Relaxed structures: Pnma LaAsTe(001) on Fd-3m Si(110)

4 cells of LaAsTe(001) on 6 of Si(110), with [100] along [1-10]; the film is strained by −2.6% and −2.8% in the plane and +2.3% along its normal. The learned potential PET-MAD placed the film on the substrate, for up to three pairs of terminations. DFT then relaxed up to 6 Å on each side of the interface, with the rest of the substrate held and the rest of the film rigid, and the same atoms of each slab alone.

The interface (40 As, 12 H, 40 La, 144 Si and 40 Te atoms), relaxed in r2SCAN+rVV10:
276
Lattice="7.6806 0 0 0 16.293 0 0 0 64" pbc="T T F"
H 0.008 2.223 7.323
H 3.848 2.223 7.323
H 1.932 4.58 7.323
H 5.772 4.58 7.323
H 0.008 7.654 7.323
H 3.848 7.654 7.323
H 1.932 10.011 7.323
H 5.772 10.011 7.323
H 0.008 13.085 7.323
H 3.848 13.085 7.323
H 1.932 15.443 7.323
H 5.772 15.443 7.323
Si 1.927 0.02 8.539
Si 5.768 0.02 8.539
Si 0.008 1.355 8.54
Si 3.849 1.355 8.54
Si 1.927 5.451 8.539
Si 5.768 5.451 8.539
Si 0.008 6.786 8.54
Si 3.849 6.786 8.54
Si 1.927 10.882 8.539
Si 5.768 10.882 8.539
Si 0.008 12.217 8.54
Si 3.849 12.217 8.54
Si 0.006 2.723 10.439
Si 3.846 2.723 10.439
Si 1.927 4.077 10.438
Si 5.767 4.077 10.438
Si 0.006 8.154 10.439
Si 3.846 8.154 10.439
Si 1.927 9.508 10.438
Si 5.767 9.508 10.438
Si 0.006 13.585 10.439
Si 3.846 13.585 10.439
Si 1.927 14.939 10.438
Si 5.767 14.939 10.438
Si 1.922 0.004 12.353
Si 5.763 0.004 12.353
Si 0.004 1.359 12.351
Si 3.844 1.359 12.351
Si 1.922 5.435 12.353
Si 5.763 5.435 12.353
Si 0.004 6.79 12.351
Si 3.844 6.79 12.351
Si 1.922 10.866 12.353
Si 5.763 10.866 12.353
Si 0.004 12.221 12.351
Si 3.844 12.221 12.351
Si 0 2.716 14.266
Si 3.84 2.716 14.266
Si 1.92 4.073 14.266
Si 5.76 4.073 14.266
Si 0 8.146 14.266
Si 3.84 8.146 14.266
Si 1.92 9.504 14.266
Si 5.76 9.504 14.266
Si 0 13.578 14.266
Si 3.84 13.578 14.266
Si 1.92 14.935 14.266
Si 5.76 14.935 14.266
Si 1.92 0 16.186
Si 5.76 0 16.186
Si 0 1.358 16.186
Si 3.84 1.358 16.186
Si 1.92 5.431 16.186
Si 5.76 5.431 16.186
Si 0 6.789 16.186
Si 3.84 6.789 16.186
Si 1.92 10.862 16.186
Si 5.76 10.862 16.186
Si 0 12.22 16.186
Si 3.84 12.22 16.186
Si 0 2.716 18.106
Si 3.84 2.716 18.106
Si 1.92 4.073 18.106
Si 5.76 4.073 18.106
Si 0 8.146 18.106
Si 3.84 8.146 18.106
Si 1.92 9.504 18.106
Si 5.76 9.504 18.106
Si 0 13.578 18.106
Si 3.84 13.578 18.106
Si 1.92 14.935 18.106
Si 5.76 14.935 18.106
Si 1.92 0 20.027
Si 5.76 0 20.027
Si 0 1.358 20.027
Si 3.84 1.358 20.027
Si 1.92 5.431 20.027
Si 5.76 5.431 20.027
Si 0 6.789 20.027
Si 3.84 6.789 20.027
Si 1.92 10.862 20.027
Si 5.76 10.862 20.027
Si 0 12.22 20.027
Si 3.84 12.22 20.027
Si 0 2.716 21.947
Si 3.84 2.716 21.947
Si 1.92 4.073 21.947
Si 5.76 4.073 21.947
Si 0 8.146 21.947
Si 3.84 8.146 21.947
Si 1.92 9.504 21.947
Si 5.76 9.504 21.947
Si 0 13.578 21.947
Si 3.84 13.578 21.947
Si 1.92 14.935 21.947
Si 5.76 14.935 21.947
Si 1.92 0 23.867
Si 5.76 0 23.867
Si 0 1.358 23.867
Si 3.84 1.358 23.867
Si 1.92 5.431 23.867
Si 5.76 5.431 23.867
Si 0 6.789 23.867
Si 3.84 6.789 23.867
Si 1.92 10.862 23.867
Si 5.76 10.862 23.867
Si 0 12.22 23.867
Si 3.84 12.22 23.867
Si 3.819 13.611 25.739
Si 0.012 2.718 25.8
Si 3.827 2.728 25.761
Si 1.915 4.106 25.832
Si 0.012 8.12 25.849
Si 3.832 8.141 25.797
Si 1.907 9.503 25.788
Si 5.77 9.483 25.77
Si 0 13.581 25.777
Si 1.903 14.935 25.773
Si 5.768 14.929 25.769
Si 5.764 4.093 25.851
Si 3.809 1.26 27.568
Si 5.715 10.994 27.579
Si 3.766 12.26 27.629
Si 5.767 0.003 27.674
Si 0.097 1.259 27.677
Si 1.868 10.862 27.7
Si 7.68 12.267 27.721
Si 1.933 5.388 27.839
Si 5.782 5.503 27.801
Si 3.827 6.838 27.759
Si 1.951 16.124 27.788
Si 0.039 6.814 27.864
Si 3.871 2.674 29.344
Si 0.256 2.873 29.335
Si 5.606 9.469 29.272
Si 5.85 3.863 29.523
Si 5.697 14.881 29.543
Si 3.663 8.218 29.675
Si 7.599 8.389 29.685
Si 1.855 9.726 29.741
Si 3.739 13.357 29.67
Si 7.673 13.646 29.656
Si 2.133 4.164 29.894
Si 1.982 14.999 29.898
Te 6.278 0.255 31.457
Te 6.763 12.25 31.7
La 3.949 10.435 31.905
Te 6.178 4.272 32.029
La 3.739 6.24 32.065
Te 6.503 8.127 32.053
La 3.732 2.138 32.217
La 3.998 14.43 32.318
As 1.035 6.234 33.335
As 1.175 10.301 33.263
As 1.128 14.337 33.302
As 1.008 2.11 33.355
As 2.521 8.263 34.134
As 2.438 0.116 34.208
As 2.415 4.152 34.175
As 2.53 12.325 34.164
Te 4.905 6.211 35.245
Te 4.921 10.284 35.2
Te 4.956 2.127 35.324
La 7.405 8.258 35.345
La 7.416 12.307 35.313
La 7.369 0.096 35.382
La 7.352 4.186 35.401
Te 4.989 14.345 35.374
La 3.55 0.094 37.374
Te 1.095 2.131 37.398
La 3.55 4.167 37.374
Te 1.095 6.204 37.398
La 3.55 8.241 37.374
Te 1.095 10.278 37.398
La 3.55 12.314 37.374
Te 1.095 14.351 37.398
As 6.362 0.158 38.576
As 6.362 4.231 38.576
As 6.362 8.304 38.576
As 6.362 12.377 38.576
As 4.997 2.092 39.415
As 4.997 6.165 39.415
As 4.997 10.239 39.415
As 4.997 14.312 39.415
Te 2.575 0.112 40.597
La 0.121 2.151 40.623
Te 2.575 4.185 40.597
La 0.121 6.224 40.623
Te 2.575 8.259 40.597
La 0.121 10.298 40.623
Te 2.575 12.332 40.597
La 0.121 14.371 40.623
Te 6.415 0.112 42.696
La 3.962 2.151 42.67
Te 6.415 4.186 42.696
La 3.962 6.224 42.67
Te 6.415 8.259 42.696
La 3.962 10.297 42.67
Te 6.415 12.332 42.696
La 3.962 14.371 42.67
As 1.155 2.094 43.879
As 1.155 6.168 43.879
As 1.155 10.241 43.879
As 1.155 14.314 43.879
As 2.519 0.153 44.717
As 2.519 4.226 44.717
As 2.519 8.3 44.717
As 2.519 12.373 44.717
La 7.389 0.095 45.922
Te 4.934 2.131 45.895
La 7.389 4.169 45.922
Te 4.934 6.205 45.895
La 7.389 8.242 45.922
Te 4.934 10.278 45.895
La 7.389 12.315 45.922
Te 4.934 14.351 45.895
La 3.55 0.094 47.973
Te 1.095 2.131 47.996
La 3.55 4.167 47.973
Te 1.095 6.204 47.996
La 3.55 8.241 47.973
Te 1.095 10.278 47.996
La 3.55 12.314 47.973
Te 1.095 14.351 47.996
As 6.362 0.158 49.174
As 6.362 4.231 49.174
As 6.362 8.304 49.174
As 6.362 12.377 49.174
As 4.997 2.092 50.013
As 4.997 6.165 50.013
As 4.997 10.239 50.013
As 4.997 14.312 50.013
Te 2.575 0.112 51.195
La 0.121 2.151 51.221
Te 2.575 4.185 51.195
La 0.121 6.224 51.221
Te 2.575 8.259 51.195
La 0.121 10.298 51.221
Te 2.575 12.332 51.195
La 0.121 14.371 51.221
Te 6.293 0.109 53.154
Te 6.293 4.182 53.154
Te 6.293 8.255 53.154
Te 6.293 12.329 53.154
La 3.891 2.146 53.367
La 3.891 6.22 53.367
La 3.891 10.293 53.367
La 3.891 14.366 53.367
As 1.135 2.144 54.514
As 1.135 6.217 54.514
As 1.135 10.291 54.514
As 1.135 14.364 54.514
As 2.452 0.116 55.444
As 2.452 4.19 55.444
As 2.452 8.263 55.444
As 2.452 12.336 55.444
La 7.137 0.102 56.161
La 7.137 4.176 56.161
La 7.137 8.249 56.161
La 7.137 12.322 56.161
Te 4.904 2.138 56.723
Te 4.904 6.211 56.723
Te 4.904 10.284 56.723
Te 4.904 14.358 56.723

The strained slab of Pnma LaAsTe(001) alone (40 As, 40 La and 40 Te atoms), relaxed in r2SCAN+rVV10:
120
Lattice="7.6806 0 0 0 16.293 0 0 0 38.4" pbc="T T F"
Te 6.465 0.103 6.844
Te 6.465 4.176 6.844
Te 6.465 8.25 6.844
Te 6.465 12.323 6.844
La 4.192 2.14 7.306
La 4.192 6.213 7.306
La 4.192 10.286 7.306
La 4.192 14.359 7.306
As 1.193 2.139 8.085
As 1.193 6.212 8.085
As 1.193 10.286 8.085
As 1.193 14.359 8.085
As 2.552 0.103 9.047
As 2.552 4.176 9.047
As 2.552 8.249 9.047
As 2.552 12.322 9.047
La 7.431 0.103 10.164
La 7.431 4.176 10.164
La 7.431 8.25 10.164
La 7.431 12.323 10.164
Te 5.019 2.14 10.319
Te 5.019 6.213 10.319
Te 5.019 10.287 10.319
Te 5.019 14.36 10.319
La 3.529 0.099 12.281
Te 1.074 2.136 12.304
La 3.529 4.172 12.281
Te 1.074 6.209 12.304
La 3.529 8.245 12.281
Te 1.074 10.283 12.304
La 3.529 12.319 12.281
Te 1.074 14.356 12.304
As 6.34 0.163 13.482
As 6.34 4.236 13.482
As 6.34 8.309 13.482
As 6.34 12.382 13.482
As 4.976 2.097 14.322
As 4.976 6.17 14.322
As 4.976 10.243 14.322
As 4.976 14.317 14.322
Te 2.553 0.117 15.504
La 0.099 2.156 15.529
Te 2.553 4.19 15.504
La 0.099 6.229 15.529
Te 2.553 8.264 15.504
La 0.099 10.303 15.529
Te 2.553 12.337 15.504
La 0.099 14.376 15.529
Te 6.394 0.117 17.603
La 3.941 2.156 17.577
Te 6.394 4.19 17.603
La 3.941 6.229 17.577
Te 6.394 8.264 17.603
La 3.941 10.302 17.577
Te 6.394 12.337 17.603
La 3.941 14.376 17.577
As 1.133 2.099 18.785
As 1.133 6.173 18.785
As 1.133 10.246 18.785
As 1.133 14.319 18.785
As 2.498 0.158 19.624
As 2.498 4.231 19.624
As 2.498 8.305 19.624
As 2.498 12.378 19.624
La 7.368 0.1 20.829
Te 4.913 2.136 20.802
La 7.368 4.173 20.829
Te 4.913 6.21 20.802
La 7.368 8.247 20.829
Te 4.913 10.283 20.802
La 7.368 12.32 20.829
Te 4.913 14.356 20.802
La 3.529 0.099 22.88
Te 1.074 2.136 22.902
La 3.529 4.172 22.88
Te 1.074 6.209 22.902
La 3.529 8.245 22.88
Te 1.074 10.283 22.902
La 3.529 12.319 22.88
Te 1.074 14.356 22.902
As 6.34 0.163 24.081
As 6.34 4.236 24.081
As 6.34 8.309 24.081
As 6.34 12.382 24.081
As 4.976 2.097 24.92
As 4.976 6.17 24.92
As 4.976 10.243 24.92
As 4.976 14.317 24.92
Te 2.553 0.117 26.102
La 0.099 2.156 26.128
Te 2.553 4.19 26.102
La 0.099 6.229 26.128
Te 2.553 8.264 26.102
La 0.099 10.303 26.128
Te 2.553 12.337 26.102
La 0.099 14.376 26.128
Te 6.272 0.114 28.061
Te 6.272 4.187 28.061
Te 6.272 8.26 28.061
Te 6.272 12.334 28.061
La 3.87 2.151 28.273
La 3.87 6.224 28.273
La 3.87 10.298 28.273
La 3.87 14.371 28.273
As 1.114 2.149 29.421
As 1.114 6.222 29.421
As 1.114 10.296 29.421
As 1.114 14.369 29.421
As 2.431 0.121 30.351
As 2.431 4.194 30.351
As 2.431 8.268 30.351
As 2.431 12.341 30.351
La 7.115 0.107 31.068
La 7.115 4.181 31.068
La 7.115 8.254 31.068
La 7.115 12.327 31.068
Te 4.883 2.143 31.63
Te 4.883 6.216 31.63
Te 4.883 10.289 31.63
Te 4.883 14.363 31.63
